Relaxed structures: MgZn2AsClI2

In MgZn2AsClI2, every Zn atom was replaced by Ca or Cd. Each began in the structure of MgZn2AsClI2, and the atoms and the lattice relaxed within its symmetry.

MgZn2AsClI2 (Pm), relaxed in BEEF-vdW (VASP):
{"group": "Pm", "cell": {"a": 7.117, "b": 4.231, "c": 7.646, "beta": 92.05}, "sites": [["As", "1a", 0.1317, 0, 0.7023], ["Cl", "1b", 0.1078, 0.5, 0.1789], ["I", "1a", 0.6317, 0, 0.029], ["I", "1b", 0.6273, 0.5, 0.5184], ["Mg", "1a", 0.0269, 0, 0.0262], ["Zn", "1a", 0.4713, 0, 0.7071], ["Zn", "1b", 0.0182, 0.5, 0.5992]]}

MgZn2AsClI2 (Pm), relaxed in HSE06 (our DFT code):
{"group": "Pm", "cell": {"a": 7.054, "b": 4.187, "c": 7.35, "beta": 90.62}, "sites": [["As", "1a", 0.136, 0, 0.6951], ["Cl", "1b", 0.0931, 0.5, 0.1905], ["I", "1a", 0.6259, 0, 0.0361], ["I", "1b", 0.6372, 0.5, 0.5226], ["Mg", "1a", 0.0193, 0, 0.0264], ["Zn", "1a", 0.4743, 0, 0.7069], ["Zn", "1b", 0.0293, 0.5, 0.5837]]}

MgZn2AsClI2 (Pm), relaxed in vdW-DF-C09 (SIESTA):
{"group": "Pm", "cell": {"a": 6.807, "b": 4.162, "c": 7.035, "beta": 90.11}, "sites": [["As", "1a", 0.8702, 0, 0.6868], ["Cl", "1b", 0.8795, 0.5, 0.2032], ["I", "1a", 0.3924, 0, 0.0594], ["I", "1b", 0.3682, 0.5, 0.512], ["Mg", "1a", 0.9844, 0, 0.0321], ["Zn", "1a", 0.5227, 0, 0.7088], ["Zn", "1b", 0.9675, 0.5, 0.5589]]}

Ca2MgAsClI2 (Pm), unstable to distortion according to a learned potential, relaxed in PBEsol (our DFT code):
{"group": "Pm", "cell": {"a": 7.112, "b": 4.488, "c": 8.168, "beta": 105.77}, "sites": [["As", "1a", 0.6827, 0, 0.1072], ["Ca", "1a", 0.746, 0, 0.4498], ["Ca", "1b", 0.4709, 0.5, 0.9575], ["Cl", "1b", 0.1787, 0.5, 0.1265], ["I", "1a", 0.1316, 0, 0.74], ["I", "1b", 0.5475, 0.5, 0.5874], ["Mg", "1a", 0.0039, 0, 0.0466]]}

Ca2MgAsClI2 (Pm), unstable to distortion according to a learned potential, relaxed in BEEF-vdW (VASP):
{"group": "Pm", "cell": {"a": 7.32, "b": 4.6, "c": 8.293, "beta": 105.04}, "sites": [["As", "1a", 0.6866, 0, 0.1073], ["Ca", "1a", 0.7462, 0, 0.4497], ["Ca", "1b", 0.4788, 0.5, 0.9629], ["Cl", "1b", 0.1761, 0.5, 0.1256], ["I", "1a", 0.1251, 0, 0.7388], ["I", "1b", 0.5451, 0.5, 0.5825], ["Mg", "1a", 0.0034, 0, 0.0482]]}

Ca2MgAsClI2 (Pm), unstable to distortion according to a learned potential, relaxed in HSE06 (our DFT code):
{"group": "Pm", "cell": {"a": 7.2, "b": 4.573, "c": 8.264, "beta": 105.29}, "sites": [["As", "1a", 0.6858, 0, 0.1078], ["Ca", "1a", 0.7459, 0, 0.4497], ["Ca", "1b", 0.4769, 0.5, 0.962], ["Cl", "1b", 0.1741, 0.5, 0.1214], ["I", "1a", 0.1263, 0, 0.7411], ["I", "1b", 0.5491, 0.5, 0.5864], ["Mg", "1a", 0.0032, 0, 0.0466]]}

MgCd2AsClI2 (Pm), relaxed in PBEsol (our DFT code):
{"group": "Pm", "cell": {"a": 7.312, "b": 4.381, "c": 7.38, "beta": 91.27}, "sites": [["As", "1a", 0.7052, 0, 0.1305], ["Cd", "1a", 0.7087, 0, 0.4747], ["Cd", "1b", 0.5658, 0.5, 0.0282], ["Cl", "1b", 0.1851, 0.5, 0.0905], ["I", "1a", 0.0561, 0, 0.6443], ["I", "1b", 0.5086, 0.5, 0.6317], ["Mg", "1a", 0.0317, 0, 0.0151]]}

MgCd2AsClI2 (Pm), relaxed in BEEF-vdW (VASP):
{"group": "Pm", "cell": {"a": 7.572, "b": 4.468, "c": 7.683, "beta": 93.44}, "sites": [["As", "1a", 0.1256, 0, 0.7154], ["Cd", "1a", 0.4686, 0, 0.7077], ["Cd", "1b", 0.0166, 0.5, 0.5792], ["Cl", "1b", 0.1032, 0.5, 0.1769], ["I", "1a", 0.6585, 0, 0.0457], ["I", "1b", 0.6169, 0.5, 0.5035], ["Mg", "1a", 0.0255, 0, 0.0327]]}

MgCd2AsClI2 (Pm), relaxed in HSE06 (our DFT code):
{"group": "Pm", "cell": {"a": 7.472, "b": 4.418, "c": 7.521, "beta": 90.94}, "sites": [["As", "1a", 0.7077, 0, 0.1323], ["Cd", "1a", 0.7107, 0, 0.4727], ["Cd", "1b", 0.5723, 0.5, 0.0302], ["Cl", "1b", 0.1788, 0.5, 0.0829], ["I", "1a", 0.0488, 0, 0.6485], ["I", "1b", 0.5152, 0.5, 0.6345], ["Mg", "1a", 0.0278, 0, 0.0139]]}

MgCd2AsClI2 (Pm), held on the lattice of MgZn2AsClI2, relaxed in r2SCAN (our DFT code):
{"group": "Pm", "cell": {"a": 6.983, "b": 4.167, "c": 7.256, "beta": 90.6}, "sites": [["As", "1a", 0.1183, 0, 0.7206], ["Cd", "1a", 0.4753, 0, 0.7014], ["Cd", "1b", 0.0129, 0.5, 0.5642], ["Cl", "1b", 0.1276, 0.5, 0.2001], ["I", "1a", 0.6386, 0, 0.0511], ["I", "1b", 0.6142, 0.5, 0.4735], ["Mg", "1a", 0.0282, 0, 0.0503]]}

MgCd2AsClI2 (Pm), held on the lattice of MgZn2AsClI2, relaxed in PBEsol (our DFT code):
{"group": "Pm", "cell": {"a": 6.926, "b": 4.144, "c": 7.135, "beta": 90.57}, "sites": [["As", "1a", 0.1187, 0, 0.7198], ["Cd", "1a", 0.4772, 0, 0.6976], ["Cd", "1b", 0.0071, 0.5, 0.5652], ["Cl", "1b", 0.1338, 0.5, 0.2043], ["I", "1a", 0.6365, 0, 0.0521], ["I", "1b", 0.6125, 0.5, 0.4671], ["Mg", "1a", 0.0291, 0, 0.055]]}

MgCd2AsClI2 (Pm), held on the lattice of MgZn2AsClI2, relaxed in BEEF-vdW (VASP):
{"group": "Pm", "cell": {"a": 7.112, "b": 4.231, "c": 7.677, "beta": 92.44}, "sites": [["As", "1a", 0.1211, 0, 0.7291], ["Cd", "1a", 0.4776, 0, 0.6987], ["Cd", "1b", 0.0077, 0.5, 0.5747], ["Cl", "1b", 0.1208, 0.5, 0.1998], ["I", "1a", 0.6461, 0, 0.043], ["I", "1b", 0.6082, 0.5, 0.4689], ["Mg", "1a", 0.0335, 0, 0.0471]]}

MgCd2AsClI2 (Pm), held on the lattice of MgZn2AsClI2, relaxed in HSE06 (our DFT code):
{"group": "Pm", "cell": {"a": 7.056, "b": 4.188, "c": 7.364, "beta": 90.36}, "sites": [["As", "1a", 0.1227, 0, 0.7191], ["Cd", "1a", 0.4783, 0, 0.7049], ["Cd", "1b", 0.0161, 0.5, 0.5658], ["Cl", "1b", 0.116, 0.5, 0.1971], ["I", "1a", 0.6385, 0, 0.051], ["I", "1b", 0.6186, 0.5, 0.4788], ["Mg", "1a", 0.0248, 0, 0.0443]]}
